Relaxed structures from a DFT study of Si on Ga's site at the extrinsic stacking fault on (0001) in GaN (P63mc)

They can include metastable forms and reference structures, such as a clean host or a free molecule. Learned potentials proposed many of the starting structures, and made any amorphous part.

A guest at one site (Ga131N132Si, charge +1), relaxed in r2SCAN:
264
Lattice="9.551 -5.5143 0 0 11.0286 0 0 0 28.5262" pbc="T T T"
Ga 7.959 -2.758 -0.003
Ga 0 0 -0.001
Ga 3.184 0 -0.003
Ga 1.592 2.757 -0.003
Ga 7.96 2.757 -0.003
Ga 6.368 5.514 -0.003
Ga 1.592 8.271 -0.003
N 4.776 -2.758 1.945
N 7.96 -2.758 1.946
N 0 0 1.947
N 3.184 0 1.946
N 6.368 0 1.945
N 1.592 2.757 1.946
N 4.776 2.757 1.945
N 7.96 2.757 1.946
N 0 5.514 1.945
N 3.184 5.514 1.945
N 6.368 5.514 1.946
N 1.592 8.271 1.946
Ga 6.368 -3.677 2.589
Ga 1.592 -0.92 2.59
Ga 4.776 -0.92 2.589
Ga 7.96 -0.919 2.589
Ga 0 1.838 2.59
Ga 3.184 1.838 2.589
Ga 6.368 1.838 2.589
Ga 1.592 4.595 2.589
Ga 4.776 4.595 2.589
Ga 7.96 4.595 2.59
Ga 0 7.352 2.589
Ga 3.184 7.352 2.589
N 6.368 -3.677 4.541
N 1.592 -0.919 4.541
N 4.776 -0.919 4.541
N 7.96 -0.92 4.541
N 0 1.838 4.541
N 3.184 1.838 4.541
N 6.368 1.838 4.541
N 1.592 4.595 4.541
N 4.776 4.595 4.541
N 7.96 4.595 4.541
N 0 7.352 4.541
N 3.184 7.352 4.541
Ga 4.776 -2.758 5.181
Ga 7.959 -2.758 5.181
Ga 0 0 5.181
Ga 3.184 0 5.181
Ga 6.368 0 5.18
Ga 1.592 2.757 5.181
Ga 4.776 2.757 5.181
Ga 7.96 2.757 5.181
Ga 0 5.514 5.181
Ga 3.184 5.514 5.18
Ga 6.368 5.514 5.181
Ga 1.592 8.271 5.181
N 4.776 -2.758 7.135
N 7.959 -2.758 7.136
N 0 0 7.136
N 3.184 0 7.136
N 6.368 0 7.135
N 1.592 2.756 7.136
N 4.776 2.757 7.135
N 7.96 2.757 7.136
N 0 5.514 7.135
N 3.184 5.514 7.135
N 6.368 5.514 7.136
N 1.592 8.271 7.136
Ga 6.367 -3.676 7.773
Ga 1.592 -0.919 7.772
Ga 4.776 -0.92 7.771
Ga 7.96 -0.92 7.771
Ga 0 1.838 7.772
Ga 3.185 1.838 7.773
Ga 6.368 1.838 7.771
Ga 1.592 4.595 7.771
Ga 4.776 4.595 7.771
Ga 7.959 4.595 7.772
Ga 0 7.351 7.773
Ga 3.184 7.352 7.771
N 6.366 -3.676 9.732
N 1.592 -0.919 9.73
N 4.775 -0.919 9.728
N 7.96 -0.92 9.728
N 0 1.838 9.73
N 3.185 1.839 9.732
N 6.368 1.838 9.728
N 1.592 4.594 9.728
N 4.776 4.595 9.728
N 7.959 4.595 9.73
N 0 7.35 9.732
N 3.184 7.352 9.728
Ga 4.773 -2.756 10.362
Ga 7.959 -2.757 10.361
Ga 0 0 10.36
Ga 3.185 0 10.361
Ga 6.368 0 10.358
Ga 1.592 2.757 10.361
Ga 4.778 2.758 10.362
Ga 7.959 2.756 10.361
Ga 0 5.511 10.362
Ga 3.184 5.514 10.358
Ga 6.367 5.514 10.361
Ga 1.592 8.271 10.361
N 4.769 -2.754 12.327
N 7.958 -2.757 12.325
N 0 0 12.325
N 3.185 0.001 12.325
N 6.368 0 12.319
N 1.594 2.757 12.325
N 4.782 2.761 12.327
N 7.96 2.755 12.325
N 0 5.506 12.327
N 3.184 5.514 12.319
N 6.367 5.515 12.325
N 1.592 8.27 12.325
Ga 7.958 -4.595 12.951
Ga 3.178 -1.835 12.962
Ga 6.364 -1.836 12.953
Ga 1.594 0.92 12.951
Ga 4.779 0.921 12.953
Ga 7.959 0.914 12.953
Ga 0 3.669 12.962
Ga 3.188 3.678 12.953
Ga 6.374 3.679 12.962
Ga 1.592 6.429 12.953
Ga 4.772 6.435 12.953
Ga 0 9.188 12.951
N 7.956 -4.594 14.92
N 3.165 -1.828 14.938
N 6.36 -1.836 14.915
N 1.595 0.921 14.92
N 4.782 0.924 14.915
N 7.961 0.91 14.915
N 0 3.654 14.938
N 3.192 3.679 14.915
N 6.386 3.687 14.938
N 1.591 6.425 14.915
N 4.769 6.438 14.915
N 0 9.186 14.92
Ga 6.358 -3.671 15.544
Ga 1.573 -0.908 15.55
Ga 4.771 -0.912 15.55
Ga 7.956 -0.927 15.55
Ga 0 1.815 15.55
Ga 3.193 1.843 15.544
Ga 6.376 1.838 15.55
Ga 1.596 4.587 15.55
Ga 4.781 4.602 15.55
Ga 7.979 4.606 15.55
Ga 0 7.341 15.544
Ga 3.175 7.353 15.55
N 6.362 -3.673 17.501
N 4.751 -0.91 17.508
N 7.964 -0.945 17.508
N 3.19 1.841 17.501
N 6.388 1.854 17.508
N 1.588 4.569 17.508
N 4.8 4.604 17.508
N 0 7.345 17.501
N 3.164 7.368 17.508
N 1.457 -0.841 17.563
N 0 1.681 17.563
N 8.095 4.673 17.563
Ga 4.766 -2.752 18.151
Ga 7.947 -2.777 18.16
Si 0 -0.001 18.155
Ga 3.173 0.02 18.16
Ga 6.368 -0.001 18.15
Ga 1.604 2.737 18.16
Ga 4.786 2.762 18.151
Ga 7.982 2.756 18.16
Ga 0 5.502 18.151
Ga 3.184 5.514 18.15
Ga 6.378 5.534 18.16
Ga 1.569 8.27 18.16
N 0 -0.001 19.937
N 4.774 -2.757 20.096
N 7.959 -2.762 20.097
N 3.181 0.002 20.097
N 6.368 -0.001 20.095
N 1.593 2.753 20.097
N 4.777 2.757 20.096
N 7.963 2.758 20.097
N 0 5.512 20.096
N 3.184 5.514 20.095
N 6.37 5.516 20.097
N 1.588 8.272 20.097
Ga 1.598 -0.923 20.725
Ga 4.778 -0.92 20.746
Ga 7.959 -0.918 20.746
Ga 0 1.845 20.725
Ga 6.366 1.836 20.746
Ga 1.593 4.597 20.746
Ga 4.774 4.594 20.746
Ga 7.953 4.591 20.725
Ga 3.185 7.351 20.746
Ga 6.362 -3.674 20.751
Ga 3.189 1.841 20.751
Ga 0 7.345 20.751
N 6.366 -3.676 22.689
N 1.582 -0.913 22.663
N 4.774 -0.919 22.687
N 7.96 -0.922 22.687
N 0 1.825 22.663
N 3.185 1.838 22.689
N 6.369 1.839 22.687
N 1.592 4.593 22.687
N 4.778 4.595 22.687
N 7.97 4.601 22.663
N 0 7.35 22.689
N 3.182 7.353 22.687
Ga 4.774 -2.757 23.34
Ga 7.961 -2.76 23.333
Ga 0 -0.001 23.341
Ga 3.181 0 23.333
Ga 6.368 -0.001 23.339
Ga 1.591 2.754 23.333
Ga 4.778 2.758 23.34
Ga 7.961 2.759 23.333
Ga 0 5.512 23.34
Ga 3.184 5.514 23.339
Ga 6.37 5.514 23.333
Ga 1.591 8.273 23.333
N 4.776 -2.758 25.282
N 7.962 -2.759 25.277
N 0 -0.001 25.279
N 3.181 -0.002 25.276
N 6.368 -0.001 25.282
N 1.589 2.755 25.276
N 4.775 2.756 25.282
N 7.96 2.76 25.276
N 0 5.514 25.282
N 3.184 5.514 25.282
N 6.37 5.512 25.276
N 1.592 8.274 25.276
Ga 6.369 -3.678 25.928
Ga 1.592 -0.92 25.932
Ga 4.775 -0.919 25.93
Ga 7.96 -0.92 25.93
Ga 0 1.838 25.932
Ga 3.183 1.837 25.928
Ga 6.369 1.838 25.93
Ga 1.592 4.594 25.93
Ga 4.777 4.595 25.93
Ga 7.96 4.595 25.932
Ga 0 7.353 25.928
Ga 3.183 7.352 25.93
N 6.368 -3.677 27.875
N 1.592 -0.919 27.877
N 4.775 -0.919 27.876
N 7.96 -0.92 27.876
N 0 1.837 27.877
N 3.184 1.837 27.875
N 6.369 1.838 27.876
N 1.592 4.594 27.876
N 4.777 4.595 27.876
N 7.96 4.595 27.877
N 0 7.353 27.875
N 3.183 7.352 27.876
Ga 4.776 -2.758 28.522
Ga 6.368 0 28.522
Ga 4.776 2.757 28.522
Ga 0 5.514 28.522
Ga 3.184 5.514 28.522

A guest at one site (Ga131N132Si, charge +1), relaxed in r2SCAN:
264
Lattice="9.551 -5.5143 0 0 11.0286 0 0 0 28.5262" pbc="T T T"
Ga 6.372 -0.003 0.001
Ga 3.184 5.52 0.001
Ga 9.546 5.511 0.001
N 4.775 -2.755 1.938
N 7.961 -2.758 1.938
N 3.184 0.012 1.913
N 6.368 -0.001 1.939
N 1.603 2.751 1.913
N 4.765 2.751 1.913
N 7.957 2.756 1.938
N 0.002 5.513 1.938
N 3.184 5.515 1.939
N 6.365 5.513 1.938
N 9.55 5.514 1.939
N 1.592 8.274 1.938
Ga 6.367 -3.676 2.59
Ga 1.593 -0.916 2.583
Ga 4.774 -0.916 2.583
Ga 7.961 -0.92 2.59
Ga 0.003 1.838 2.583
Ga 3.184 1.838 2.591
Ga 6.364 1.838 2.583
Ga 1.594 4.593 2.583
Ga 4.774 4.593 2.583
Ga 7.958 4.594 2.59
Ga 0 7.352 2.59
Ga 3.184 7.354 2.59
N 6.367 -3.676 4.533
N 1.595 -0.917 4.527
N 4.773 -0.918 4.527
N 7.959 -0.919 4.533
N 0.003 1.84 4.527
N 3.184 1.838 4.53
N 6.365 1.84 4.527
N 1.592 4.592 4.527
N 4.775 4.592 4.527
N 7.96 4.595 4.533
N 0 7.352 4.533
N 3.184 7.352 4.533
Ga 4.775 -2.756 5.181
Ga 7.96 -2.758 5.181
Ga 0.001 0.001 5.179
Ga 3.184 0 5.183
Ga 6.366 0.001 5.179
Ga 1.592 2.757 5.183
Ga 4.776 2.757 5.183
Ga 7.958 2.757 5.181
Ga 0.001 5.514 5.181
Ga 3.184 5.513 5.179
Ga 6.367 5.513 5.181
Ga 1.592 8.272 5.181
N 4.776 -2.756 7.127
N 7.96 -2.758 7.127
N 0.001 0 7.126
N 3.184 0 7.128
N 6.367 0 7.126
N 1.592 2.757 7.128
N 4.775 2.757 7.128
N 7.959 2.757 7.127
N 0.001 5.514 7.127
N 3.184 5.514 7.126
N 6.367 5.514 7.127
N 1.592 8.272 7.127
Ga 6.368 -3.676 7.774
Ga 1.592 -0.919 7.775
Ga 4.776 -0.919 7.775
Ga 7.959 -0.919 7.773
Ga 0 1.838 7.775
Ga 3.184 1.838 7.776
Ga 6.368 1.838 7.775
Ga 1.592 4.595 7.775
Ga 4.775 4.595 7.775
Ga 7.959 4.595 7.773
Ga 0 7.352 7.774
Ga 3.184 7.352 7.773
N 6.368 -3.676 9.723
N 1.592 -0.919 9.724
N 4.776 -0.919 9.724
N 7.96 -0.919 9.723
N 0 1.838 9.724
N 3.184 1.838 9.724
N 6.368 1.838 9.724
N 1.592 4.595 9.724
N 4.776 4.595 9.724
N 7.96 4.595 9.723
N 0 7.352 9.723
N 3.184 7.352 9.723
Ga 4.776 -2.757 10.365
Ga 7.959 -2.757 10.365
Ga 0 0 10.365
Ga 3.184 0 10.366
Ga 6.368 0 10.366
Ga 1.592 2.757 10.366
Ga 4.776 2.757 10.366
Ga 7.96 2.757 10.365
Ga 0 5.514 10.365
Ga 3.184 5.514 10.366
Ga 6.368 5.514 10.365
Ga 1.592 8.271 10.365
N 4.776 -2.757 12.319
N 7.96 -2.757 12.319
N 0 0 12.32
N 3.184 0 12.32
N 6.368 0 12.32
N 1.592 2.757 12.32
N 4.776 2.757 12.32
N 7.96 2.757 12.319
N 0.001 5.514 12.319
N 3.184 5.514 12.32
N 6.368 5.514 12.319
N 1.592 8.271 12.319
Ga 7.959 -4.596 12.961
Ga 3.184 -1.838 12.961
Ga 6.368 -1.838 12.961
Ga 1.592 0.919 12.96
Ga 4.776 0.919 12.96
Ga 7.96 0.919 12.961
Ga 0 3.676 12.961
Ga 3.184 3.676 12.96
Ga 6.368 3.676 12.961
Ga 1.592 6.433 12.961
Ga 4.776 6.433 12.961
Ga 0 9.19 12.961
N 7.959 -4.596 14.918
N 3.184 -1.838 14.918
N 6.369 -1.839 14.918
N 1.592 0.919 14.917
N 4.776 0.919 14.917
N 7.96 0.918 14.918
N 0.001 3.676 14.918
N 3.184 3.676 14.917
N 6.368 3.676 14.918
N 1.593 6.434 14.918
N 4.776 6.434 14.918
N 0 9.19 14.918
Ga 6.368 -3.676 15.556
Ga 1.592 -0.919 15.554
Ga 4.777 -0.919 15.554
Ga 7.96 -0.919 15.556
Ga 0 1.837 15.554
Ga 3.184 1.838 15.554
Ga 6.368 1.837 15.555
Ga 1.593 4.596 15.554
Ga 4.776 4.596 15.554
Ga 7.96 4.595 15.556
Ga 0.001 7.352 15.556
Ga 3.184 7.352 15.556
N 6.368 -3.676 17.516
N 1.592 -0.919 17.514
N 4.777 -0.919 17.514
N 7.96 -0.919 17.518
N 0 1.837 17.514
N 3.184 1.838 17.514
N 6.369 1.837 17.514
N 1.593 4.596 17.514
N 4.776 4.596 17.514
N 7.96 4.595 17.518
N 0.001 7.352 17.516
N 3.184 7.352 17.518
Ga 3.184 -0.002 18.146
Ga 1.591 2.758 18.146
Ga 4.778 2.758 18.147
Ga 4.777 -2.757 18.152
Ga 7.96 -2.758 18.152
Ga 0.001 0 18.152
Ga 6.368 0 18.152
Ga 7.959 2.756 18.152
Ga 0.002 5.514 18.152
Ga 3.184 5.514 18.152
Ga 6.367 5.514 18.152
Ga 1.592 8.272 18.152
N 4.777 -2.755 20.113
N 7.961 -2.759 20.113
N 0.002 0.001 20.115
N 3.184 -0.002 20.106
N 6.366 0.001 20.115
N 1.591 2.758 20.106
N 4.777 2.758 20.106
N 7.958 2.755 20.113
N 0.003 5.514 20.113
N 3.184 5.512 20.115
N 6.366 5.514 20.113
N 1.592 8.274 20.113
Ga 6.368 -3.676 20.742
Ga 1.595 -0.917 20.743
Ga 4.774 -0.917 20.743
Ga 7.96 -0.919 20.74
Ga 0.003 1.839 20.743
Ga 3.184 1.838 20.72
Ga 6.365 1.839 20.743
Ga 1.593 4.592 20.743
Ga 4.776 4.592 20.743
Ga 7.959 4.595 20.74
Ga 0.001 7.352 20.742
Ga 3.184 7.353 20.74
N 6.368 -3.676 22.704
N 1.601 -0.912 22.713
N 4.767 -0.912 22.713
N 7.96 -0.919 22.699
N 0.011 1.842 22.713
N 3.184 1.838 22.678
N 6.357 1.842 22.713
N 1.594 4.584 22.713
N 4.774 4.584 22.713
N 7.96 4.595 22.699
N 0 7.352 22.704
N 3.184 7.352 22.699
Ga 4.774 -2.755 23.331
Ga 7.962 -2.757 23.331
Ga 3.184 0.02 23.326
Ga 6.371 -0.002 23.33
Ga 1.61 2.747 23.326
Ga 4.758 2.747 23.326
Ga 7.957 2.758 23.331
Ga 0.001 5.512 23.331
Ga 3.184 5.518 23.33
Ga 6.367 5.512 23.331
Ga 9.548 5.512 23.33
Ga 1.594 8.273 23.331
N 7.984 -2.764 25.287
N 4.77 -2.732 25.287
N 6.373 -0.003 25.284
N 3.184 0.156 25.336
N 1.727 2.679 25.336
N 4.641 2.679 25.336
N 7.935 2.75 25.287
N 0.019 5.496 25.287
N 3.184 5.521 25.284
N 6.349 5.497 25.287
N 9.546 5.511 25.284
N 1.598 8.296 25.287
Ga 6.368 -3.676 25.925
Ga 1.581 -0.901 25.935
Ga 4.787 -0.901 25.935
Ga 7.968 -0.924 25.931
Ga 0.01 1.819 25.935
Si 3.184 1.838 25.926
Ga 6.358 1.819 25.935
Ga 1.614 4.596 25.935
Ga 4.754 4.596 25.935
Ga 7.951 4.59 25.931
Ga 0 7.352 25.925
Ga 3.184 7.362 25.931
N 3.184 1.838 27.71
N 6.367 -3.676 27.87
N 1.592 -0.915 27.872
N 4.776 -0.915 27.872
N 7.96 -0.92 27.875
N 0.003 1.836 27.872
N 6.364 1.836 27.872
N 1.595 4.594 27.872
N 4.772 4.594 27.872
N 7.958 4.595 27.875
N 0 7.352 27.87
N 3.184 7.354 27.875
Ga 7.958 -2.757 28.523
Ga 3.184 -0.007 28.501
Ga 9.55 0.001 28.523
Ga 1.586 2.761 28.501
Ga 4.782 2.761 28.501
Ga 7.961 2.757 28.523
Ga 6.368 5.516 28.523
Ga 1.591 8.27 28.523
Ga 4.776 8.27 28.523

A guest at one site (Ga131N132Si, charge +1), relaxed in r2SCAN:
264
Lattice="9.551 -5.5143 0 0 11.0286 0 0 0 28.5262" pbc="T T T"
Ga 7.948 -2.776 0.001
Ga 3.174 0.019 0.001
Ga 1.604 2.739 0.001
Ga 7.981 2.756 0.001
Ga 6.378 5.533 0.001
Ga 1.571 8.27 0.001
N 0.001 0 1.776
N 4.775 -2.757 1.941
N 7.959 -2.761 1.939
N 3.181 0.002 1.938
N 6.368 0 1.937
N 1.593 2.753 1.938
N 4.777 2.758 1.941
N 7.963 2.759 1.938
N 0.001 5.513 1.941
N 3.184 5.514 1.937
N 6.371 5.516 1.939
N 1.589 8.273 1.938
Ga 6.363 -3.673 2.593
Ga 1.598 -0.923 2.567
Ga 4.778 -0.919 2.589
Ga 7.959 -0.917 2.589
Ga 0.001 1.845 2.567
Ga 3.189 1.841 2.593
Ga 6.367 1.837 2.589
Ga 1.593 4.597 2.589
Ga 4.774 4.595 2.589
Ga 7.954 4.592 2.567
Ga 0.001 7.347 2.593
Ga 3.185 7.351 2.589
N 6.367 -3.676 4.532
N 1.581 -0.913 4.506
N 4.774 -0.918 4.531
N 7.96 -0.921 4.531
N 0.001 1.826 4.506
N 3.185 1.839 4.532
N 6.37 1.839 4.531
N 1.592 4.593 4.531
N 4.778 4.596 4.531
N 7.971 4.602 4.506
N 0.001 7.351 4.532
N 3.182 7.354 4.531
Ga 4.774 -2.756 5.183
Ga 7.961 -2.76 5.176
Ga 0.001 0 5.184
Ga 3.181 0 5.176
Ga 6.368 0 5.183
Ga 1.591 2.754 5.176
Ga 4.778 2.758 5.183
Ga 7.962 2.759 5.176
Ga 0.001 5.512 5.183
Ga 3.184 5.514 5.183
Ga 6.371 5.515 5.176
Ga 1.591 8.274 5.176
N 4.777 -2.757 7.126
N 7.963 -2.759 7.12
N 0.001 0 7.123
N 3.181 -0.002 7.12
N 6.368 0 7.126
N 1.59 2.755 7.12
N 4.776 2.757 7.126
N 7.96 2.76 7.12
N 0.001 5.515 7.126
N 3.184 5.514 7.126
N 6.371 5.513 7.12
N 1.592 8.275 7.12
Ga 6.369 -3.677 7.772
Ga 1.593 -0.919 7.776
Ga 4.775 -0.919 7.773
Ga 7.96 -0.92 7.773
Ga 0.001 1.838 7.776
Ga 3.183 1.837 7.772
Ga 6.369 1.839 7.773
Ga 1.592 4.594 7.773
Ga 4.777 4.596 7.773
Ga 7.96 4.595 7.776
Ga 0.001 7.354 7.772
Ga 3.184 7.353 7.773
N 6.369 -3.676 9.719
N 1.592 -0.919 9.721
N 4.776 -0.918 9.72
N 7.96 -0.92 9.72
N 0.001 1.838 9.721
N 3.184 1.838 9.719
N 6.369 1.839 9.72
N 1.593 4.594 9.72
N 4.777 4.596 9.72
N 7.96 4.596 9.721
N 0.001 7.353 9.719
N 3.184 7.353 9.72
Ga 4.776 -2.757 10.364
Ga 7.96 -2.757 10.366
Ga 0.001 0 10.367
Ga 3.184 0 10.366
Ga 6.368 0 10.365
Ga 1.593 2.757 10.366
Ga 4.776 2.757 10.364
Ga 7.96 2.757 10.366
Ga 0.001 5.514 10.364
Ga 3.184 5.514 10.365
Ga 6.368 5.515 10.366
Ga 1.592 8.271 10.366
N 4.776 -2.757 12.316
N 7.96 -2.757 12.317
N 0.001 0 12.318
N 3.184 0 12.317
N 6.368 0 12.316
N 1.593 2.757 12.317
N 4.776 2.757 12.316
N 7.96 2.757 12.317
N 0.001 5.514 12.316
N 3.184 5.514 12.316
N 6.368 5.514 12.317
N 1.592 8.272 12.317
Ga 7.96 -4.595 12.962
Ga 3.185 -1.838 12.961
Ga 6.368 -1.838 12.961
Ga 1.593 0.919 12.962
Ga 4.776 0.919 12.961
Ga 7.96 0.919 12.961
Ga 0.001 3.676 12.961
Ga 3.184 3.676 12.961
Ga 6.368 3.676 12.961
Ga 1.593 6.433 12.961
Ga 4.776 6.433 12.961
Ga 0.001 9.19 12.962
N 7.96 -4.595 14.916
N 3.185 -1.838 14.915
N 6.368 -1.838 14.915
N 1.593 0.919 14.916
N 4.776 0.919 14.915
N 7.96 0.919 14.915
N 0.001 3.676 14.915
N 3.184 3.676 14.915
N 6.368 3.676 14.915
N 1.593 6.433 14.915
N 4.776 6.433 14.915
N 0.001 9.19 14.916
Ga 6.368 -3.676 15.556
Ga 1.593 -0.919 15.556
Ga 4.776 -0.919 15.556
Ga 7.96 -0.919 15.556
Ga 0.001 1.838 15.556
Ga 3.185 1.838 15.556
Ga 6.368 1.838 15.556
Ga 1.593 4.595 15.556
Ga 4.776 4.595 15.556
Ga 7.96 4.595 15.556
Ga 0.001 7.352 15.556
Ga 3.185 7.352 15.556
N 6.368 -3.676 17.513
N 1.593 -0.919 17.513
N 4.776 -0.919 17.514
N 7.96 -0.919 17.514
N 0.001 1.838 17.513
N 3.185 1.838 17.513
N 6.368 1.838 17.514
N 1.592 4.596 17.514
N 4.776 4.595 17.514
N 7.96 4.595 17.513
N 0.001 7.352 17.513
N 3.185 7.352 17.514
Ga 4.776 -2.757 18.153
Ga 7.959 -2.757 18.151
Ga 0.001 0 18.151
Ga 3.185 0 18.151
Ga 6.368 0 18.153
Ga 1.593 2.757 18.151
Ga 4.776 2.757 18.153
Ga 7.96 2.756 18.151
Ga 0.001 5.514 18.153
Ga 3.184 5.514 18.153
Ga 6.367 5.515 18.151
Ga 1.592 8.271 18.152
N 4.776 -2.757 20.112
N 7.959 -2.757 20.109
N 0.001 0 20.109
N 3.185 0.001 20.109
N 6.368 0 20.111
N 1.593 2.757 20.109
N 4.776 2.757 20.112
N 7.96 2.756 20.109
N 0.001 5.514 20.112
N 3.184 5.514 20.111
N 6.367 5.515 20.109
N 1.592 8.27 20.109
Ga 6.369 -3.677 20.744
Ga 1.594 -0.92 20.738
Ga 4.776 -0.918 20.744
Ga 7.959 -0.92 20.744
Ga 0.001 1.84 20.738
Ga 3.184 1.838 20.744
Ga 6.369 1.838 20.744
Ga 1.593 4.594 20.744
Ga 4.777 4.596 20.744
Ga 7.958 4.594 20.738
Ga 0.001 7.353 20.744
Ga 3.184 7.352 20.744
N 6.37 -3.677 22.707
N 1.594 -0.92 22.699
N 4.775 -0.918 22.705
N 7.959 -0.921 22.705
N 0.001 1.84 22.698
N 3.183 1.837 22.707
N 6.37 1.839 22.705
N 1.593 4.593 22.705
N 4.778 4.597 22.705
N 7.959 4.594 22.698
N 0.001 7.354 22.707
N 3.182 7.353 22.705
Ga 4.776 -2.757 23.332
Ga 7.962 -2.759 23.336
Ga 0.001 0 23.312
Ga 3.182 -0.001 23.335
Ga 6.368 0 23.334
Ga 1.59 2.755 23.336
Ga 4.777 2.757 23.332
Ga 7.96 2.76 23.336
Ga 0.001 5.514 23.332
Ga 3.184 5.514 23.334
Ga 6.371 5.513 23.336
Ga 1.592 8.274 23.335
N 4.776 -2.757 25.291
N 7.969 -2.765 25.305
N 0.001 0 25.27
N 3.173 -0.004 25.305
N 6.368 0 25.296
N 1.584 2.749 25.305
N 4.776 2.757 25.291
N 7.962 2.768 25.305
N 0.001 5.514 25.291
N 3.184 5.514 25.296
N 6.379 5.51 25.305
N 1.59 8.283 25.305
Ga 6.365 -3.675 25.922
Ga 1.575 -0.909 25.918
Ga 4.774 -0.92 25.923
Ga 7.962 -0.921 25.923
Ga 0.001 1.818 25.918
Ga 3.188 1.84 25.922
Ga 6.369 1.84 25.923
Ga 1.591 4.593 25.923
Ga 4.779 4.594 25.923
Ga 7.977 4.605 25.918
Ga 0.001 7.349 25.922
Ga 3.184 7.355 25.923
N 6.362 -3.673 27.876
N 4.752 -0.912 27.88
N 7.966 -0.944 27.88
N 1.457 -0.841 27.928
N 0.001 1.682 27.928
N 3.19 1.841 27.876
N 6.386 1.856 27.88
N 1.586 4.57 27.88
N 4.801 4.602 27.88
N 8.095 4.673 27.928
N 0.001 7.346 27.876
N 3.166 7.37 27.88
Ga 4.768 -2.752 28.523
Si 0.001 0 28.518
Ga 6.368 0 28.517
Ga 4.785 2.762 28.523
Ga 0.001 5.504 28.523
Ga 3.184 5.514 28.517
